Relaxed surfaces of CsNb16Si4Se8Te8 (P4/m)

Miller indices refer to the conventional cell with roughly a = 10.0 Å, c = 9.6 Å. A slab's termination, or an adsorbate's site, needn't be the most stable one. Unless it was free, the lattice is the bulk crystal's, which may come from another functional.

A (112) slab (3 Cs, 48 Nb, 24 Se, 12 Si and 24 Te atoms), relaxed in r2SCAN+rVV10 with the first 69 atoms held:
111
Lattice="14.0884 0 0 0 17.0131 0 0 0 32.5183" pbc="T T F"
Nb 9.243 4.824 12.664
Nb 2.2 13.337 12.66
Nb 5.905 8.367 13.147
Nb 12.949 16.871 13.144
Se 3.803 3.872 13.309
Si 7.044 6.017 13.301
Se 10.858 12.37 13.314
Si 0 14.523 13.3
Nb 6.413 3.526 13.543
Nb 13.465 12.031 13.544
Nb 9.076 7.627 13.647
Nb 2.032 16.132 13.645
Te 3.212 7.584 13.678
Te 10.256 16.088 13.673
Se 8.825 2.662 14.127
Se 1.79 11.178 14.121
Se 12.307 2.197 14.442
Se 5.254 10.695 14.448
Nb 5.012 5.741 14.924
Te 10.876 5.785 14.896
Nb 12.057 14.246 14.922
Te 3.832 14.288 14.891
Nb 0.631 1.334 15.027
Nb 7.668 9.842 15.026
Se 3.241 0.988 15.261
Si 7.044 7.35 15.27
Se 10.275 9.502 15.255
Si 0 15.856 15.269
Nb 8.183 5.001 15.425
Nb 1.139 13.506 15.423
Nb 11.89 0.036 15.905
Nb 4.844 8.536 15.91
Te 1.087 4.025 16.088
Te 8.131 12.528 16.083
Cs 7.044 16.526 16.259
Te 5.958 3.512 16.435
Te 13.002 12.015 16.431
Nb 9.244 7.503 16.609
Nb 2.199 16.004 16.613
Nb 12.949 2.533 17.096
Nb 5.905 11.038 17.093
Si 0 0.184 17.249
Si 7.044 8.689 17.248
Se 3.814 6.537 17.263
Se 10.847 15.051 17.258
Nb 6.421 6.198 17.493
Nb 13.458 14.705 17.492
Nb 2.032 1.794 17.596
Te 10.256 1.751 17.627
Te 3.212 10.255 17.622
Nb 9.076 10.299 17.594
Se 8.835 5.345 18.07
Se 1.781 13.842 18.076
Se 12.298 4.861 18.397
Se 5.263 13.377 18.391
Te 10.876 8.455 18.84
Te 3.832 16.965 18.845
Nb 5.012 8.412 18.871
Nb 12.057 16.921 18.873
Nb 0.624 4.008 18.975
Nb 7.675 12.514 18.975
Si 0 1.517 19.219
Se 3.23 3.669 19.204
Si 7.044 10.023 19.218
Se 10.286 12.168 19.21
Nb 8.183 7.673 19.371
Nb 1.139 16.181 19.374
Nb 11.888 2.703 19.858
Nb 4.845 11.215 19.854
Te 1.055 15.341 8.016
Nb 12.951 14.374 9.358
Te 10.48 13.173 9.458
Nb 2.103 13.621 9.888
Se 12.273 16.589 10.51
Se 5.282 7.983 10.597
Te 3.666 11.491 10.646
Nb 7.666 7.069 11.117
Si 0.015 13.014 11.086
Nb 0.626 15.654 11.088
Nb 12.023 11.664 11.157
Si 7.075 4.588 11.302
Se 3.281 15.401 11.339
Se 10.269 6.836 11.389
Nb 1.188 10.916 11.672
Nb 11.926 14.361 11.945
Nb 4.931 5.814 11.981
Te 1.087 1.358 12.131
Te 13.082 9.3 12.105
Te 8.139 9.79 12.08
Cs 0 5.322 12.704
Cs 0 10.718 19.814
Te 5.949 6.249 20.438
Te 1.006 6.739 20.413
Te 13.001 14.681 20.387
Nb 9.158 10.225 20.538
Nb 2.162 1.679 20.573
Nb 12.9 5.124 20.846
Se 3.819 9.203 21.129
Se 10.807 0.639 21.179
Si 7.013 11.452 21.216
Nb 13.463 0.386 21.43
Si 14.073 3.026 21.432
Nb 2.066 4.375 21.361
Nb 6.422 8.97 21.401
Te 10.423 4.548 21.872
Se 8.806 8.057 21.921
Se 1.816 16.464 22.008
Nb 11.985 2.418 22.631
Te 3.608 2.867 23.06
Nb 1.138 1.666 23.161
Te 13.033 0.699 24.502

A (112) slab (5 Cs, 80 Nb, 40 Se, 20 Si and 40 Te atoms), relaxed in r2SCAN+rVV10 with the first 69 atoms held:
185
Lattice="14.0884 0 0 0 17.0131 0 0 0 40.4161" pbc="T T F"
Nb 9.244 7.503 16.609
Nb 2.199 16.004 16.613
Nb 12.949 2.533 17.096
Nb 5.905 11.038 17.093
Si 0 0.184 17.249
Si 7.044 8.689 17.248
Se 3.814 6.537 17.263
Se 10.847 15.051 17.258
Nb 6.421 6.198 17.493
Nb 13.458 14.705 17.492
Nb 2.032 1.794 17.596
Te 10.256 1.751 17.627
Te 3.212 10.255 17.622
Nb 9.076 10.299 17.594
Se 8.835 5.345 18.07
Se 1.781 13.842 18.076
Se 12.298 4.861 18.397
Se 5.263 13.377 18.391
Te 10.876 8.455 18.84
Te 3.832 16.965 18.845
Nb 5.012 8.412 18.871
Nb 12.057 16.921 18.873
Nb 0.624 4.008 18.975
Nb 7.675 12.514 18.975
Si 0 1.517 19.219
Se 3.23 3.669 19.204
Si 7.044 10.023 19.218
Se 10.286 12.168 19.21
Nb 8.183 7.673 19.371
Nb 1.139 16.181 19.374
Nb 11.888 2.703 19.858
Nb 4.845 11.215 19.854
Te 1.087 6.695 20.032
Te 8.131 15.204 20.037
Cs 0 10.693 20.208
Te 5.958 6.182 20.379
Te 13.002 14.691 20.384
Nb 2.2 1.67 20.558
Nb 9.243 10.171 20.562
Nb 12.949 5.205 21.042
Nb 5.905 13.713 21.045
Se 10.858 0.704 21.212
Si 0 2.856 21.197
Se 3.803 9.218 21.207
Si 7.044 11.363 21.198
Nb 13.465 0.365 21.441
Nb 6.413 8.872 21.441
Nb 2.032 4.466 21.543
Nb 9.076 12.974 21.545
Te 10.256 4.421 21.571
Te 3.212 12.931 21.576
Se 8.825 8.009 22.025
Se 1.79 16.525 22.019
Se 12.307 7.544 22.34
Se 5.254 16.041 22.346
Te 3.832 2.622 22.789
Nb 12.057 2.579 22.82
Nb 5.012 11.087 22.822
Te 10.876 11.131 22.794
Nb 0.631 6.681 22.924
Nb 7.668 15.188 22.924
Si 0 4.189 23.167
Se 3.241 6.335 23.159
Si 7.044 12.697 23.168
Se 10.275 14.849 23.153
Nb 1.139 1.84 23.32
Nb 8.183 10.348 23.323
Nb 11.89 5.382 23.803
Nb 4.844 13.883 23.807
Te 1.024 15.268 8.009
Nb 12.927 14.308 9.371
Te 10.456 13.103 9.502
Nb 2.088 13.572 9.895
Se 5.361 8.033 10.548
Se 12.257 16.533 10.508
Te 3.666 11.464 10.685
Nb 7.706 7.053 11.12
Si 0.004 12.948 11.088
Nb 0.61 15.614 11.082
Nb 11.997 11.616 11.222
Si 7.039 4.605 11.265
Se 3.262 15.373 11.327
Se 10.287 6.727 11.414
Nb 1.209 10.876 11.753
Nb 4.946 5.872 11.922
Nb 11.914 14.317 11.965
Te 1.08 1.334 12.121
Te 8.228 9.756 12.091
Te 13.092 9.269 12.182
Nb 9.137 4.758 12.689
Cs 14.044 5.296 12.722
Nb 2.183 13.323 12.667
Nb 5.963 8.348 13.113
Nb 12.96 16.834 13.146
Se 3.777 4.006 13.312
Si 7.041 6.019 13.334
Si 0 14.478 13.272
Se 10.834 12.353 13.393
Nb 6.349 3.589 13.488
Te 3.248 7.626 13.554
Nb 13.482 12.025 13.556
Nb 2.008 16.11 13.649
Nb 9.089 7.552 13.651
Te 10.252 16.066 13.672
Se 8.683 2.678 14.196
Se 1.825 11.178 14.225
Se 12.302 2.184 14.408
Se 5.292 10.696 14.422
Te 10.819 5.675 14.906
Nb 4.993 5.77 14.881
Nb 12.074 14.241 14.924
Te 3.841 14.287 14.896
Nb 0.631 1.338 15.032
Nb 7.697 9.816 15.015
Se 3.245 0.976 15.233
Si 7.05 7.342 15.271
Se 10.306 9.476 15.254
Si 14.083 15.848 15.26
Nb 8.131 4.969 15.423
Nb 1.133 13.52 15.424
Nb 11.887 0.043 15.913
Nb 4.862 8.541 15.892
Te 1.095 4.025 16.109
Te 8.133 12.519 16.078
Te 5.877 3.521 16.371
Cs 7.1 16.459 16.381
Te 13.006 12.005 16.45
Te 8.211 0.852 24.045
Cs 6.988 4.927 24.035
Te 1.082 9.382 23.966
Te 12.993 0.348 24.307
Te 5.955 8.867 24.338
Nb 2.202 4.33 24.503
Nb 9.226 12.845 24.524
Nb 12.955 7.866 24.992
Nb 5.957 16.417 24.994
Si 7.039 14.044 25.145
Se 10.844 3.397 25.183
Si 0.005 5.538 25.156
Se 3.782 11.91 25.162
Nb 13.458 3.035 25.384
Nb 6.392 11.571 25.401
Nb 2.015 7.145 25.492
Te 10.248 7.099 25.52
Nb 9.095 15.616 25.535
Te 3.27 15.711 25.51
Se 1.787 2.189 26.008
Se 8.797 10.69 25.994
Se 5.405 1.695 26.22
Se 12.264 10.208 26.191
Te 3.837 5.32 26.744
Nb 12.081 5.276 26.767
Nb 5 13.834 26.765
Nb 7.74 0.784 26.928
Nb 0.607 9.361 26.861
Te 10.841 13.76 26.862
Se 3.254 9.033 27.024
Se 10.311 0.367 27.104
Si 0 6.908 27.144
Si 7.047 15.367 27.082
Nb 1.129 4.552 27.27
Nb 8.126 13.038 27.303
Nb 11.906 8.063 27.75
Cs 0.045 16.09 27.694
Nb 4.952 16.628 27.727
Te 0.997 12.117 28.234
Te 13.009 3.039 28.295
Te 5.861 11.63 28.325
Nb 2.174 7.069 28.451
Nb 9.142 15.514 28.494
Nb 12.88 10.51 28.663
Se 3.802 14.659 29.002
Se 10.827 6.014 29.089
Nb 2.092 9.77 29.194
Si 7.05 16.781 29.151
Nb 13.478 5.772 29.334
Si 14.085 8.438 29.328
Nb 6.383 14.333 29.296
Te 10.422 9.922 29.731
Se 1.832 4.853 29.908
Se 8.728 13.353 29.868
Nb 12.001 7.814 30.521
Te 3.633 8.283 30.914
Nb 1.162 7.078 31.045
Te 13.065 6.118 32.407

A (101) slab (2 Cs, 32 Nb, 16 Se, 8 Si and 16 Te atoms), relaxed in r2SCAN+rVV10 with the first 45 atoms held:
74
Lattice="9.962 0 0 0 13.7914 0 0 0 33.295" pbc="T T F"
Te 8.459 2.749 12.693
Te 6.922 9.332 13
Se 8.531 12.756 13.019
Nb 2.984 12.686 13.086
Si 4.981 0.526 13.178
Se 6.014 5.563 13.304
Nb 2.739 1.804 13.6
Nb 6.096 12.049 13.696
Nb 3.872 4.443 14.376
Nb 7.223 0.892 14.473
Se 3.963 10.927 14.77
Si 4.981 2.171 14.896
Se 1.43 3.743 15.046
Nb 6.982 3.798 14.993
Te 3.04 7.161 15.079
Te 1.503 13.736 15.378
Nb 4.35 13.519 15.587
Nb 5.612 6.267 15.933
Te 8.459 6.051 16.142
Te 6.922 12.626 16.441
Nb 2.98 2.197 16.527
Se 8.532 2.252 16.474
Si 4.981 3.824 16.624
Se 5.999 8.86 16.749
Nb 2.739 5.103 17.047
Nb 6.09 1.552 17.144
Nb 3.866 7.738 17.824
Nb 7.223 4.191 17.92
Se 3.948 0.432 18.216
Si 4.981 5.469 18.342
Nb 6.978 7.1 18.434
Se 1.431 7.031 18.5
Te 3.04 10.454 18.52
Te 1.503 3.246 18.827
Nb 4.35 3.028 19.034
Cs 0 13.191 19.205
Nb 5.612 9.563 19.375
Te 8.459 9.344 19.582
Te 6.922 2.136 19.889
Se 8.531 5.56 19.909
Nb 2.984 5.49 19.975
Si 4.981 7.121 20.067
Se 6.014 12.158 20.193
Nb 2.739 8.399 20.489
Nb 6.096 4.853 20.585
Te 3.148 0.149 8.068
Te 8.298 12.882 9.093
Nb 5.643 13.63 9.177
Se 5.998 2.31 9.853
Nb 2.657 12.448 10.317
Nb 3.88 1.094 10.945
Nb 7.265 11.483 11.232
Si 4.966 12.425 11.242
Nb 6.943 0.469 11.543
Se 1.384 0.46 11.634
Te 3.031 3.85 11.615
Te 1.672 10.232 11.638
Nb 4.365 10.299 12.357
Nb 5.606 2.951 12.498
Cs 9.919 6.456 12.664
Nb 3.93 11.005 21.271
Nb 7.21 7.517 21.374
Se 3.967 3.712 21.667
Si 4.972 8.75 21.74
Se 1.49 10.314 21.856
Nb 6.911 10.374 21.89
Te 1.517 6.601 22.282
Nb 4.34 6.359 22.476
Te 6.904 5.509 23.345
Se 8.466 8.833 23.291
Nb 3.038 8.835 23.374
Si 4.971 10.482 23.532
Nb 6.033 8.219 23.977
Se 3.958 7.019 25.002

A (101) slab (3 Cs, 48 Nb, 24 Se, 12 Si and 24 Te atoms), relaxed in r2SCAN+rVV10 with the first 45 atoms held:
111
Lattice="9.962 0 0 0 13.7914 0 0 0 40.1842" pbc="T T F"
Te 8.459 6.051 16.142
Te 6.922 12.626 16.441
Nb 2.98 2.197 16.527
Se 8.532 2.252 16.474
Si 4.981 3.824 16.624
Se 5.999 8.86 16.749
Nb 2.739 5.103 17.047
Nb 6.09 1.552 17.144
Nb 3.866 7.738 17.824
Nb 7.223 4.191 17.92
Se 3.948 0.432 18.216
Si 4.981 5.469 18.342
Nb 6.978 7.1 18.434
Se 1.431 7.031 18.5
Te 3.04 10.454 18.52
Te 1.503 3.246 18.827
Nb 4.35 3.028 19.034
Cs 0 13.191 19.205
Nb 5.612 9.563 19.375
Te 8.459 9.344 19.582
Te 6.922 2.136 19.889
Se 8.531 5.56 19.909
Nb 2.984 5.49 19.975
Si 4.981 7.121 20.067
Se 6.014 12.158 20.193
Nb 2.739 8.399 20.489
Nb 6.096 4.853 20.585
Nb 3.872 11.038 21.265
Nb 7.223 7.487 21.362
Se 3.963 3.731 21.66
Si 4.981 8.766 21.785
Se 1.43 10.339 21.935
Nb 6.982 10.394 21.882
Te 3.04 13.756 21.968
Te 1.503 6.54 22.267
Nb 4.35 6.323 22.476
Nb 5.612 12.862 22.822
Te 8.459 12.646 23.031
Te 6.922 5.43 23.33
Nb 2.98 8.792 23.416
Se 8.532 8.847 23.363
Si 4.981 10.42 23.513
Se 5.999 1.664 23.639
Nb 2.739 11.699 23.936
Nb 6.09 8.148 24.033
Te 3.18 0.13 8.072
Te 8.342 12.867 9.129
Nb 5.671 13.584 9.194
Se 6.025 2.268 9.856
Nb 2.673 12.424 10.317
Nb 3.895 1.067 10.936
Si 4.979 12.375 11.246
Nb 7.3 11.479 11.262
Se 1.399 0.443 11.629
Nb 6.965 0.44 11.566
Te 3.047 3.829 11.608
Te 1.621 10.246 11.669
Nb 4.298 10.285 12.411
Nb 5.615 2.917 12.494
Te 8.468 2.717 12.695
Cs 9.938 6.407 12.658
Te 6.816 9.198 12.738
Nb 2.997 12.669 13.086
Se 8.567 12.745 13.102
Si 4.979 0.47 13.154
Se 6.017 5.536 13.261
Nb 2.761 1.785 13.595
Nb 6.069 12.031 13.704
Nb 3.88 4.441 14.373
Nb 7.199 0.884 14.477
Si 4.979 2.156 14.887
Se 3.929 10.932 14.871
Se 1.435 3.738 15.036
Nb 6.98 3.797 14.996
Te 3.059 7.177 15.052
Te 1.493 13.734 15.382
Nb 4.348 13.529 15.581
Nb 5.616 6.259 15.929
Nb 3.877 0.548 24.718
Nb 7.221 10.779 24.812
Se 3.944 7.028 25.119
Si 4.978 12.066 25.237
Nb 6.978 13.688 25.334
Se 1.435 13.646 25.38
Te 3.114 3.312 25.45
Te 1.495 9.852 25.709
Cs 9.883 6.018 25.839
Nb 4.34 9.622 25.921
Nb 5.651 2.367 26.295
Te 8.471 2.136 26.55
Te 6.911 8.726 26.781
Se 8.523 12.136 26.81
Nb 2.978 12.103 26.867
Si 4.983 13.719 26.959
Se 6.099 4.863 27.086
Nb 2.77 1.252 27.378
Nb 6.077 11.448 27.485
Nb 3.978 3.822 28.199
Nb 7.21 0.284 28.287
Se 3.94 10.311 28.553
Si 4.992 1.547 28.651
Nb 6.95 3.141 28.843
Se 1.522 3.158 28.756
Te 1.512 13.238 29.151
Nb 4.327 12.951 29.366
Se 8.477 1.566 30.231
Nb 3.044 1.648 30.269
Te 6.873 12.067 30.255
Si 4.997 3.269 30.461
Nb 6.025 0.989 30.896
Se 3.928 13.601 31.896
